Relaxed surfaces of NaSbSe2 (C2/c)

Miller indices refer to the conventional cell with roughly a = 8.4 Å, b = 8.5 Å, c = 7.1 Å, beta = 123.9°. A slab's termination, or an adsorbate's site, needn't be the most stable one. Unless it was free, the lattice is the bulk crystal's, which may come from another functional.

A (110) slab (6 Na, 6 Sb and 12 Se atoms), relaxed in r2SCAN+rVV10:
24
Lattice="5.9747 0 0 -2.7789 6.5787 0 0 0 29.5181" pbc="T T F"
Na -1.398 3.939 7.637
Se 1.58 3.858 7.574
Se 1.789 0.104 8.546
Sb 1.565 6.412 8.771
Sb 1.747 2.646 9.878
Se 4.308 2.519 10.126
Se 1.741 5.31 11.097
Na -1.264 5.307 11.297
Na 4.432 1.28 12.806
Se 1.425 1.268 13.002
Se -1.136 4.074 14.032
Sb 1.443 3.908 14.211
Sb 1.626 0.093 15.307
Se 1.425 6.506 15.486
Se 1.643 2.733 16.516
Na 4.611 2.721 16.713
Na 1.553 5.272 18.221
Se -1.451 5.27 18.421
Se 4.735 1.482 19.392
Sb 1.322 1.355 19.64
Sb -1.275 4.167 20.747
Se 1.28 3.897 20.972
Se 1.488 0.143 21.944
Na 4.467 0.062 21.881

A (001) slab (6 Na, 6 Sb and 12 Se atoms), relaxed in r2SCAN+rVV10:
24
Lattice="5.9747 0 0 -0.1274 5.9733 0 0 0 29.7955" pbc="T T F"
Se 5.716 1.232 7.357
Na 2.727 1.37 7.461
Se 2.85 4.344 7.61
Sb 5.463 4.723 7.617
Na 5.79 1.515 10.329
Se 5.582 4.509 10.309
Sb 2.924 4.258 10.383
Se 2.787 1.689 10.517
Se 3.041 4.275 13.348
Sb 2.847 1.701 13.428
Se 0.267 1.459 13.465
Na 0.03 4.458 13.469
Se 2.802 1.675 16.331
Na 2.911 4.65 16.327
Sb 0.221 1.433 16.368
Se -0.1 4.833 16.448
Se 0.282 1.445 19.279
Sb 0.017 4.85 19.412
Na 3.253 1.619 19.467
Se 3.334 4.599 19.486
Sb 3.453 4.385 22.178
Se 0.091 4.764 22.186
Na 0.341 1.765 22.334
Se 3.327 1.902 22.438

A (010) slab (6 Na, 6 Sb and 12 Se atoms), relaxed in r2SCAN+rVV10:
24
Lattice="7.1416 0 0 -2.4918 6.9463 0 0 0 25.6847" pbc="T T F"
Na 5.356 0 7.567
Sb 0.539 3.473 7.646
Se 2.961 1.857 7.698
Se 5.26 5.09 7.698
Se -0.587 1.895 9.336
Sb 4.11 3.473 9.335
Se 1.666 5.051 9.336
Na 1.785 0 9.706
Na 0.539 3.473 11.667
Sb 5.356 0 11.981
Se 2.936 1.6 12.029
Se -1.857 5.347 12.029
Sb 1.785 0 13.704
Se 6.507 1.6 13.656
Se 1.714 5.347 13.656
Na 4.11 3.473 14.018
Na 5.356 0 15.979
Se 2.983 1.895 16.349
Se 5.237 5.051 16.349
Sb 0.539 3.473 16.35
Se -0.61 1.857 17.987
Sb 4.11 3.473 18.039
Se 1.689 5.09 17.987
Na 1.785 0 18.117

A (221) slab (10 Na, 10 Sb and 20 Se atoms), relaxed in r2SCAN+rVV10:
40
Lattice="5.9747 0 0 0.5442 16.6321 0 0 0 25.4961" pbc="T T F"
Se 1.743 1.212 7.442
Se 1.651 5.107 7.607
Na 4.643 5.217 7.631
Sb 4.315 0.93 7.744
Sb 1.76 3.192 9.345
Se 5.05 15.613 9.31
Se 4.425 2.97 9.508
Se 5.051 7.42 9.457
Sb 1.628 7.148 9.618
Na 2.049 15.742 9.558
Se 4.783 11.302 9.756
Na 1.799 11.342 9.852
Se 1.853 5.328 11.425
Na 4.806 5.352 11.65
Sb 4.925 9.433 11.572
Se 2.152 13.625 11.605
Na 4.526 0.855 11.7
Sb 4.711 13.323 11.689
Se 1.513 9.214 11.786
Se 1.528 0.959 11.941
Se 4.863 11.489 13.555
Se 4.878 3.234 13.71
Na 1.585 7.096 13.846
Na 1.865 11.593 13.796
Sb 2.224 15.756 13.807
Sb 1.467 3.015 13.924
Se 4.784 15.455 13.891
Se 4.539 7.12 14.071
Na 4.592 1.106 15.644
Se 1.609 1.146 15.74
Sb 4.763 5.3 15.878
Na 4.887 13.338 15.938
Se 1.34 5.028 16.039
Se 1.967 9.478 15.988
Sb 4.632 9.256 16.151
Se 1.885 13.466 16.186
Sb 2.076 11.518 17.752
Na 1.748 7.23 17.865
Se 4.74 7.34 17.889
Se 4.648 11.236 18.054

A (130) slab (8 Na, 8 Sb and 16 Se atoms), relaxed in r2SCAN+rVV10:
32
Lattice="7.1416 0 0 -0.1669 11.2603 0 0 0 25.4867" pbc="T T F"
Se 2.841 10.852 7.417
Sb 5.101 9.408 7.902
Se 0.577 7.778 8.525
Se 6.607 0.174 8.765
Na 4.213 1.822 8.775
Na 2.832 6.156 9.324
Sb 1.592 9.89 9.481
Se 5.139 4.327 9.966
Se 4.148 8.532 10.142
Sb 0.562 2.847 10.644
Na 6.471 6.88 11.031
Se 2.89 1.403 11.372
Na 5.282 10.805 11.545
Se 1.617 4.981 11.68
Sb 4.093 3.561 12.201
Se 6.477 2.023 12.74
Se 0.498 9.237 12.747
Sb 2.881 7.699 13.286
Se 5.358 6.279 13.807
Na 1.692 0.455 13.941
Se 4.084 9.857 14.114
Na 0.504 4.381 14.456
Sb 6.413 8.413 14.842
Se 2.827 2.728 15.345
Se 1.836 6.934 15.52
Sb 5.382 1.37 16.006
Na 4.142 5.104 16.162
Na 2.761 9.439 16.711
Se 0.368 11.087 16.722
Se 6.398 3.482 16.962
Sb 1.874 1.852 17.585
Se 4.134 0.408 18.069

A (22-1) slab (8 Na, 8 Sb and 16 Se atoms), relaxed in r2SCAN+rVV10:
32
Lattice="5.9747 0 0 0.2894 11.873 0 0 0 26.9293" pbc="T T F"
Se 2.006 10.377 7.396
Na 1.657 7.591 7.725
Sb 4.456 10.069 7.652
Se 4.649 7.363 7.762
Se 4.766 10.284 10.249
Se 4.886 4.492 10.301
Na 1.768 10.422 10.32
Sb 4.822 7.342 10.381
Na 4.5 1.425 10.618
Sb 1.475 4.422 10.597
Se 1.407 7.369 10.639
Se 1.502 1.582 10.718
Se 1.682 4.467 13.172
Sb 1.65 1.568 13.319
Na 4.644 4.504 13.326
Se 1.907 10.546 13.351
Se 4.23 1.476 13.578
Na 1.493 7.518 13.603
Sb 4.487 10.454 13.61
Se 4.455 7.555 13.757
Se 4.634 10.44 16.211
Se 4.73 4.653 16.29
Sb 4.661 7.6 16.332
Na 1.637 10.597 16.312
Sb 1.315 4.68 16.549
Na 4.369 1.599 16.609
Se 1.251 7.53 16.628
Se 1.37 1.737 16.68
Na 4.48 4.43 19.204
Se 1.488 4.659 19.167
Sb 1.681 1.953 19.277
Se 4.131 1.645 19.533

A (111) slab (8 Na, 8 Sb and 16 Se atoms), relaxed in r2SCAN+rVV10:
32
Lattice="5.9747 0 0 -2.6515 10.6243 0 0 0 27.3085" pbc="T T F"
Se 1.73 1.81 7.442
Sb 4.292 1.487 7.706
Se 1.608 5.617 8.379
Na -1.375 5.686 8.41
Se 1.835 9.885 8.85
Na -1.167 9.953 9.082
Sb 1.708 3.397 9.704
Se 4.368 3.137 9.847
Se -1.004 7.451 10.697
Sb 1.578 7.201 10.764
Na 4.477 0.64 11.566
Se 1.476 0.651 11.785
Se 1.777 5.023 12.181
Na -1.235 4.992 12.437
Sb -1.004 9.079 13.203
Se 1.557 8.826 13.263
Se 4.835 2.513 14.046
Sb 1.421 2.261 14.105
Na 1.652 6.348 14.871
Se -1.36 6.317 15.128
Se 1.592 0.064 15.524
Na 4.566 0.076 15.742
Sb 4.813 4.139 16.544
Se 1.421 3.889 16.611
Se 2.024 8.202 17.462
Sb -1.291 7.942 17.605
Na 1.584 1.386 18.226
Se 4.557 1.455 18.458
Se -1.192 5.722 18.929
Na 1.792 5.653 18.899
Sb 2.1 9.852 19.603
Se -1.313 9.529 19.866
